Relaxed crystal structures

Mg3CoO4 (I-43m), relaxed in r2SCAN+U:
{"group": "I-43m", "cell": {"a": 8.44}, "sites": [["Co", "8c", 0.1257, 0.1257, 0.1257], ["Mg", "24g", 0.3752, 0.3752, 0.1251], ["O", "8c", 0.3719, 0.3719, 0.3719], ["O", "24g", 0.1249, 0.1249, 0.3778]]}

Li3Co2Fe3O8 (Im-3m), relaxed in r2SCAN+U:
{"group": "Im-3m", "cell": {"a": 8.425}, "sites": [["Li", "12e", 0.2242, 0, 0], ["Fe", "12d", 0.25, 0, 0.5], ["Co", "8c", 0.25, 0.25, 0.25], ["O", "2a", 0, 0, 0], ["O", "6b", 0, 0.5, 0.5], ["O", "24h", 0, 0.2623, 0.2623]]}

Ni5Co3O8 (Im-3m), relaxed in r2SCAN+U:
{"group": "Im-3m", "cell": {"a": 8.426}, "sites": [["Co", "12e", 0.2514, 0, 0], ["Ni", "12d", 0.25, 0, 0.5], ["Ni", "8c", 0.25, 0.25, 0.25], ["O", "2a", 0, 0, 0], ["O", "6b", 0, 0.5, 0.5], ["O", "24h", 0, 0.2521, 0.2521]]}

Mg7Co2O9 (Fm-3m), relaxed in r2SCAN+U:
{"group": "Fm-3m", "cell": {"a": 12.655}, "sites": [["Co", "24e", 0.1673, 0, 0], ["Mg", "4b", 0.5, 0.5, 0.5], ["Mg", "32f", 0.1664, 0.1664, 0.1664], ["Mg", "48i", 0.5, 0.1662, 0.1662], ["O", "4a", 0, 0, 0], ["O", "24e", 0.3354, 0, 0], ["O", "48h", 0, 0.1685, 0.1685], ["O", "32f", 0.3335, 0.3335, 0.3335]]}

Mg7Co2O9 (Cmmm), relaxed in r2SCAN+U:
{"group": "Cmmm", "cell": {"a": 37.957, "b": 4.218, "c": 4.218}, "sites": [["Co", "4h", 0.0556, 0, 0.5], ["Co", "4h", 0.167, 0, 0.5], ["Mg", "4h", 0.2781, 0, 0.5], ["Mg", "4h", 0.3889, 0, 0.5], ["Mg", "2c", 0.5, 0, 0.5], ["Mg", "2a", 0, 0, 0], ["Mg", "4g", 0.1112, 0, 0], ["Mg", "4g", 0.2222, 0, 0], ["Mg", "4g", 0.3334, 0, 0], ["Mg", "4g", 0.4444, 0, 0], ["O", "4g", 0.0556, 0, 0], ["O", "4g", 0.1667, 0, 0], ["O", "4g", 0.278, 0, 0], ["O", "4g", 0.3889, 0, 0], ["O", "2b", 0.5, 0, 0], ["O", "2d", 0, 0, 0.5], ["O", "4h", 0.1112, 0, 0.5], ["O", "4h", 0.223, 0, 0.5], ["O", "4h", 0.3333, 0, 0.5], ["O", "4h", 0.4444, 0, 0.5]]}

Mg7Co2O9 (I4/mmm), relaxed in r2SCAN+U:
{"group": "I4/mmm", "cell": {"a": 2.982, "c": 37.977}, "sites": [["Mg", "2a", 0, 0, 0], ["Mg", "4e", 0, 0, 0.1114], ["Mg", "4e", 0, 0, 0.2224], ["Mg", "4e", 0, 0, 0.3328], ["Co", "4e", 0, 0, 0.444], ["O", "2b", 0, 0, 0.5], ["O", "4e", 0, 0, 0.0558], ["O", "4e", 0, 0, 0.1671], ["O", "4e", 0, 0, 0.2776], ["O", "4e", 0, 0, 0.3879]]}
